Relaxed surfaces of Ca4ClN2 (R-3m)

Miller indices refer to the conventional cell with roughly a = 3.6 Å, c = 39.2 Å. A slab's termination, or an adsorbate's site, needn't be the most stable one. Unless it was free, the lattice is the bulk crystal's, which may come from another functional.

A (0001) slab (4 Ca, 1 Cl and 2 N atoms), relaxed in r2SCAN:
7
Lattice="3.6215 0 0 -1.8108 3.1363 0 0 0 24.0971" pbc="T T F"
Ca 0 0 7.5
N 0 2.091 8.742
Ca 1.811 1.045 9.973
Cl 0 0 12.049
Ca 0 2.091 14.124
N 1.811 1.045 15.355
Ca 0 0 16.597

A (10-14) slab (16 Ca, 4 Cl and 8 N atoms), relaxed in r2SCAN:
28
Lattice="3.6215 0 0 0 13.2244 0 0 0 31.9395" pbc="T T F"
Ca 0 4.533 9.939
N 1.811 5.78 10.613
Ca 0 7.359 11.104
Cl 1.811 9.626 11.184
Ca 0 11.838 11.874
N 1.811 13.115 12.603
Ca 1.811 5.357 12.919
Ca 0 1.433 13.037
N 0 6.874 13.457
Ca 1.811 8.322 14.08
Cl 0 10.507 14.417
Ca 1.811 12.71 14.882
N 0 0.978 15.491
Ca 0 6.335 15.864
Ca 1.811 2.427 16.076
N 1.811 7.784 16.448
Ca 0 9.275 17.058
Cl 1.811 11.479 17.522
Ca 0 0.439 17.86
N 1.811 1.887 18.483
Ca 1.811 7.329 18.902
Ca 0 3.405 19.021
N 0 8.871 19.336
Ca 1.811 10.148 20.065
Ca 1.811 1.403 20.836
Cl 0 12.36 20.755
N 0 2.982 21.327
Ca 1.811 4.229 22.001

A (10-14) slab (24 Ca, 6 Cl and 12 N atoms), relaxed in r2SCAN:
42
Lattice="3.6215 0 0 0 13.2244 0 0 0 38.1332" pbc="T T F"
Ca 0 3.328 9.85
N 1.811 4.558 10.558
Ca 0 6.132 11.08
Cl 1.811 8.402 11.242
Ca 0 10.614 11.987
N 1.811 11.878 12.736
Ca 1.811 4.092 12.85
Ca 0 0.195 13.198
N 0 5.602 13.421
Ca 1.811 7.047 14.076
Cl 0 9.213 14.501
Ca 1.811 11.435 15.004
N 0 12.921 15.642
Ca 0 4.983 15.78
Ca 1.811 1.147 16.275
N 1.811 6.422 16.436
Ca 0 7.866 17.129
Cl 1.811 10.075 17.57
Ca 0 12.32 17.976
N 1.811 0.537 18.668
Ca 1.811 5.783 18.797
Ca 0 1.987 19.336
N 0 7.233 19.466
Ca 1.811 8.674 20.157
Cl 0 10.919 20.564
Ca 1.811 13.128 21.004
N 0 1.348 21.697
Ca 0 6.622 21.858
Ca 1.811 2.787 22.354
N 1.811 8.073 22.491
Ca 0 9.559 23.129
Cl 1.811 11.781 23.632
Ca 0 0.723 24.058
N 1.811 2.167 24.712
Ca 1.811 7.575 24.935
Ca 0 3.678 25.284
N 0 9.116 25.398
Ca 1.811 10.38 26.146
Cl 0 12.592 26.892
Ca 1.811 1.637 27.054
N 0 3.212 27.575
Ca 1.811 4.442 28.283

A (10-17) slab (16 Ca, 4 Cl and 8 N atoms), relaxed in r2SCAN:
28
Lattice="3.6215 0 0 -1.8108 14.9688 0 0 0 24.2621" pbc="T T F"
Ca 0 0.343 7.655
Cl 1.811 5.678 7.82
Ca 0 8.03 7.987
N 1.811 1.749 8.076
Ca 0 3.376 8.197
N 1.811 9.466 8.372
Ca 0 11.078 8.483
Ca 1.811 1.819 10.403
N 0 3.437 10.615
Cl 0 7.256 10.738
Ca 1.811 9.563 10.697
Ca 1.811 4.986 10.876
N 0 11.159 10.938
Ca 1.811 12.723 11.2
Ca 0 3.415 13.062
N 1.811 4.979 13.325
Ca 0 11.152 13.386
Cl 1.811 8.882 13.524
Ca 0 6.575 13.565
N 1.811 12.701 13.647
Ca 0 14.319 13.859
Ca 1.811 5.06 15.779
N 0 6.672 15.89
Ca 1.811 12.762 16.065
N 0 14.389 16.186
Ca 1.811 8.108 16.275
Cl 0 10.46 16.443
Ca 0 0.826 16.607

A (0 1 -1 11) slab (20 Ca, 5 Cl and 10 N atoms), relaxed in r2SCAN:
35
Lattice="3.6215 0 0 1.8108 17.3999 0 0 0 30.4339" pbc="T T F"
Ca 1.811 8.733 7.617
N 3.622 8.61 9.048
Ca 3.622 6.477 9.906
Cl 1.811 12.087 10.394
Ca 1.811 14.892 10.384
Ca 1.811 9.139 10.618
N 1.811 6.7 11.487
N 3.622 14.988 11.776
Ca 1.811 4.428 12.303
Ca 3.622 12.791 12.527
Cl 3.622 9.885 12.815
Ca 3.622 6.983 13.068
Ca 1.811 15.449 13.363
N 3.622 4.645 13.852
N 1.811 13.088 14.2
Ca 3.622 2.321 14.723
Ca 1.811 10.816 14.962
Cl 1.811 7.853 15.217
Ca 1.811 4.89 15.472
Ca 3.622 13.385 15.711
N 1.811 2.618 16.234
N 3.622 11.061 16.582
Ca 1.811 0.257 17.071
Ca 3.622 8.723 17.366
Cl 3.622 5.822 17.619
Ca 3.622 2.916 17.907
Ca 1.811 11.278 18.131
N 3.622 0.718 18.658
N 1.811 9.006 18.947
Ca 1.811 6.568 19.816
Cl 1.811 3.619 20.04
Ca 1.811 0.815 20.05
Ca 3.622 9.23 20.528
N 3.622 7.096 21.386
Ca 1.811 6.973 22.817

A (1 0 -1 10) slab (20 Ca, 5 Cl and 10 N atoms), relaxed in r2SCAN:
35
Lattice="3.6215 0 0 0 16.7274 0 0 0 25.7699" pbc="T T F"
Ca 0 5.299 7.596
N 1.811 6.805 7.749
Ca 0 8.395 7.651
Cl 1.811 2.948 7.758
Ca 0 0.651 8.443
Ca 0 14.284 8.366
N 1.811 15.762 8.566
Ca 1.811 7.244 10.045
N 0 8.869 10.018
Ca 1.811 10.494 10.067
Cl 0 4.935 10.415
N 0 1.096 10.828
Ca 1.811 2.666 10.85
Ca 1.811 16.16 10.862
Ca 0 9.235 12.436
N 1.811 10.815 12.482
Ca 0 12.443 12.535
Cl 1.811 6.927 12.885
Ca 0 1.41 13.235
N 1.811 3.039 13.288
Ca 0 4.618 13.334
Ca 1.811 11.188 14.92
N 0 12.758 14.942
Ca 1.811 14.42 14.908
Cl 0 8.919 15.355
Ca 1.811 3.359 15.703
Ca 1.811 6.609 15.725
N 0 4.985 15.752
N 1.811 14.819 17.204
Ca 0 13.202 17.326
Ca 0 16.296 17.404
N 1.811 7.048 18.021
Cl 1.811 10.905 18.012
Ca 0 5.459 18.118
Ca 0 8.554 18.174

A (10-14) slab (16 Ca, 4 Cl and 8 N atoms), relaxed in r2SCAN:
28
Lattice="3.6215 0 0 0 13.7113 0 0 0 27.1861" pbc="T T F"
Ca 0 5.532 7.851
N 1.811 6.809 8.485
Ca 0 8.397 8.917
Cl 1.811 10.68 8.915
Ca 0 12.942 9.49
N 1.811 0.558 10.13
Ca 0 2.132 10.484
Ca 1.811 6.443 10.798
N 0 7.993 11.288
Ca 1.811 9.475 11.84
Cl 0 11.712 12.077
Ca 1.811 0.271 12.428
N 0 1.8 12.953
Ca 1.811 3.287 13.481
Ca 0 7.555 13.705
N 1.811 9.041 14.233
Ca 0 10.571 14.758
Cl 1.811 12.841 15.109
Ca 0 1.367 15.346
N 1.811 2.849 15.898
Ca 0 4.399 16.388
Ca 1.811 8.71 16.702
N 0 10.283 17.056
Ca 1.811 11.611 17.696
Cl 0 0.162 18.271
Ca 1.811 2.445 18.269
N 0 4.033 18.701
Ca 1.811 5.309 19.335

A (01-18) slab (16 Ca, 4 Cl and 8 N atoms), relaxed in r2SCAN with the first 17 atoms held:
28
Lattice="3.6215 0 0 0 15.5068 0 0 0 30.4799" pbc="T T F"
Ca 1.811 3.154 11.955
Cl 1.811 0.283 12.599
Ca 0 10.276 12.792
Ca 1.811 12.918 13.243
N 0 3.624 13.497
N 1.811 10.757 14.342
Ca 0 1.463 14.596
Ca 1.811 4.105 15.047
Cl 0 14.098 15.24
Ca 1.811 8.585 15.433
Ca 0 11.226 15.884
N 1.811 1.932 16.138
N 0 9.066 16.983
Ca 1.811 15.278 17.237
Ca 0 2.413 17.688
Cl 1.811 12.406 17.881
Ca 1.811 9.535 18.525
Ca 0 14.053 7.618
N 1.811 14.098 9.037
Cl 0 2.162 10.063
Ca 1.811 12.094 10.169
Ca 0 14.889 10.523
N 0 12.411 11.714
N 0 0.255 18.792
Ca 0 13.556 19.892
Ca 1.811 0.716 20.332
N 1.811 14.175 21.407
Ca 0 14.161 22.848

A (11-29) slab (28 Ca, 7 Cl and 14 N atoms), relaxed in r2SCAN:
49
Lattice="6.2726 0 0 -1.0454 14.1429 0 0 0 26.8038" pbc="T T F"
Ca 1.299 11.961 7.591
Cl 2.108 9.363 8.159
N 3.105 12.914 8.301
Ca 5.528 4.362 8.423
Ca 4.93 14.135 8.493
N 1.093 5.35 9.089
Ca 2.87 6.664 9.236
Ca 4.154 11.119 9.205
N -0.027 12.346 9.52
Ca 2.162 3.636 10.038
Cl 5.168 8.575 9.982
Ca 2.022 13.495 10.2
N 4.218 4.863 10.36
Ca 1.024 10.457 10.778
Ca -0.024 6.033 10.943
N 3.099 11.589 11.342
Ca 5.305 3.037 11.689
Cl 2.071 7.879 11.702
Ca 5.17 12.733 11.778
N 1.084 4.137 12.209
Ca 4.152 9.758 12.486
Ca 3.142 5.28 12.602
N -0.035 10.903 12.957
Ca 2.128 2.332 13.377
Cl 5.227 7.188 13.402
Ca 2.053 12.044 13.427
N 4.216 3.473 13.847
Ca 1.04 9.096 14.202
Ca 0.029 4.617 14.317
N 3.098 10.238 14.595
Ca 5.284 1.642 15.026
Cl 2.111 6.497 15.102
Ca 5.149 11.339 15.115
N 1.083 2.786 15.462
Ca 4.206 8.342 15.861
Ca 3.158 3.919 16.026
N -0.036 9.512 16.443
Ca 2.16 0.88 16.604
Cl 5.286 5.801 16.822
Ca 2.019 10.74 16.765
N 4.208 2.029 17.284
Ca 0.027 3.257 17.599
Ca 1.311 7.712 17.568
N 3.089 9.025 17.715
Ca 5.524 0.24 18.311
Ca 4.927 10.014 18.381
N 1.077 1.462 18.503
Cl 2.074 5.013 18.645
Ca 2.883 2.415 19.213

A (11-29) slab (40 Ca, 10 Cl and 20 N atoms), relaxed in r2SCAN:
70
Lattice="6.2726 0 0 -1.0454 14.1429 0 0 0 33.5532" pbc="T T F"
Ca 2.494 3.178 7.695
N 4.332 4.179 8.351
Ca -0.086 5.417 8.455
Cl 2.089 7.528 8.962
Ca 5.358 2.506 9.402
N 1.162 3.759 9.609
Ca 4.28 9.592 9.875
Ca 3.178 5.024 10.12
N -0.138 10.593 10.552
Ca 1.65 11.889 10.637
Cl 5.232 6.955 10.694
Ca 2.224 2.047 11.037
Ca 1.022 8.872 11.419
N 4.274 3.14 11.523
N 3.034 10.131 11.805
Ca 0.046 4.321 11.856
Ca 5.083 11.293 12.406
Cl 2.098 6.3 12.52
Ca 5.283 1.379 12.775
N 1.102 2.57 13.114
Ca 4.147 8.322 13.185
Ca 3.195 3.721 13.582
N -0.076 9.419 13.699
Ca 1.976 10.615 13.993
Cl 5.232 5.703 14.19
Ca 2.142 0.759 14.405
N 4.231 1.924 14.865
Ca 0.994 7.673 14.893
Ca 0.048 3.089 15.268
N 3.083 8.838 15.288
Ca 5.171 10.001 15.76
Cl 2.094 5.061 15.939
Ca 5.28 0.124 16.134
N 1.092 1.314 16.507
Ca 4.14 7.057 16.58
Ca 3.178 2.45 16.973
N -0.047 8.193 17.046
Ca 2.038 9.383 17.419
Cl 5.224 4.446 17.614
Ca 1.102 13.649 17.793
N 4.235 0.669 18.265
Ca 0.997 6.418 18.285
Ca 0.052 1.834 18.66
N 3.087 7.583 18.688
Ca 5.176 8.748 19.148
Cl 2.086 3.804 19.363
Ca 4.296 13.035 19.56
N 1.121 0.088 19.855
Ca 4.123 5.786 19.971
Ca 3.171 1.185 20.369
N -0.057 6.937 20.44
Ca 2.035 8.128 20.778
Cl 5.22 3.207 21.033
Ca 1.19 12.357 21.147
Ca 1 5.186 21.697
N 3.239 13.519 21.749
N 3.044 6.367 22.031
Ca 0.023 0.635 22.134
Ca 5.095 7.46 22.516
Cl 2.086 2.552 22.859
Ca 4.623 11.76 22.916
N 0.138 13.056 23.001
Ca 4.14 4.483 23.433
Ca 1.993 14.058 23.678
N -0.116 5.748 23.944
Ca 1.96 7.001 24.152
Cl 5.229 1.979 24.591
Ca 1.132 4.09 25.098
N 2.986 5.329 25.202
Ca 4.824 6.329 25.858

A (11-26) slab (48 Ca, 12 Cl and 24 N atoms), relaxed in r2SCAN:
84
Lattice="12.5453 0 0 2.0909 13.5509 0 0 0 25.4893" pbc="T T F"
Cl 0.214 0.008 7.373
Ca 2.209 1.894 8.093
Ca 8.574 2.173 8.054
Ca 11.875 8.598 8.179
Ca 5.569 8.663 8.171
Ca 5.857 4.308 8.634
N 4.059 3.023 8.664
N 10.384 3.132 8.726
Ca 12.219 4.336 8.693
Ca 2.888 11.056 8.667
N 7.427 9.669 8.774
N 13.67 9.703 8.75
Ca 9.273 10.882 8.779
Cl 11.236 13.11 8.913
Cl 5.276 13.027 9.181
Ca 11.486 1.392 9.646
Ca 5.155 1.451 9.818
N 7.229 2.735 9.91
Ca 2.228 8.137 9.897
Ca 8.463 8.058 9.932
N 0.955 2.692 9.955
N 4.267 9.414 10.01
N 10.534 9.353 10.035
Ca 2.981 3.9 10.432
Ca 9.301 3.914 10.524
Ca 6.289 10.615 10.492
Ca 12.564 10.591 10.496
Cl 8.382 12.545 10.95
Cl 2.068 12.556 10.975
Ca 8.328 1.026 11.441
Ca 2.05 1.01 11.48
Ca 11.629 7.717 11.585
Ca 5.336 7.758 11.569
N 10.365 2.143 11.929
N 4.106 2.182 11.916
N 7.401 8.865 12.046
N 13.667 8.9 12.018
Ca 12.42 3.343 12.068
Ca 6.166 3.416 12.077
Ca 3.185 10.113 12.202
Ca 9.446 10.066 12.209
Cl 11.482 12.101 12.71
Cl 5.245 12.097 12.78
Ca 11.451 0.535 13.288
Ca 5.19 0.581 13.28
N 7.235 1.783 13.443
Ca 8.47 7.231 13.413
Ca 2.216 7.304 13.422
N 0.97 1.747 13.471
N 4.271 8.504 13.56
N 10.53 8.465 13.573
Ca 3.007 2.931 13.904
Ca 9.301 2.889 13.921
Ca 6.308 9.621 14.048
Ca 12.586 9.638 14.01
Cl 2.114 11.643 14.514
Cl 8.345 11.654 14.539
Ca 8.347 0.033 14.997
Ca 2.072 0.056 14.993
Ca 5.335 6.733 14.965
Ca 11.655 6.747 15.057
N 10.37 1.234 15.479
N 4.102 1.294 15.454
N 13.681 7.956 15.534
Ca 12.408 2.51 15.593
Ca 6.173 2.589 15.557
N 7.407 7.913 15.579
Ca 9.481 9.197 15.671
Ca 3.15 9.256 15.844
Cl 11.451 11.171 16.308
Cl 5.491 11.089 16.576
N 0.966 0.944 16.739
N 7.209 0.978 16.715
Ca 7.454 13.317 16.71
Ca 2.417 6.312 16.796
N 4.253 7.515 16.763
N 10.577 7.625 16.825
Ca 13.839 13.143 16.822
Ca 8.779 6.34 16.855
Ca 2.761 2.049 17.31
Ca 9.067 1.984 17.318
Ca 6.062 8.474 17.435
Ca 12.427 8.753 17.396
Cl 1.876 10.64 18.116
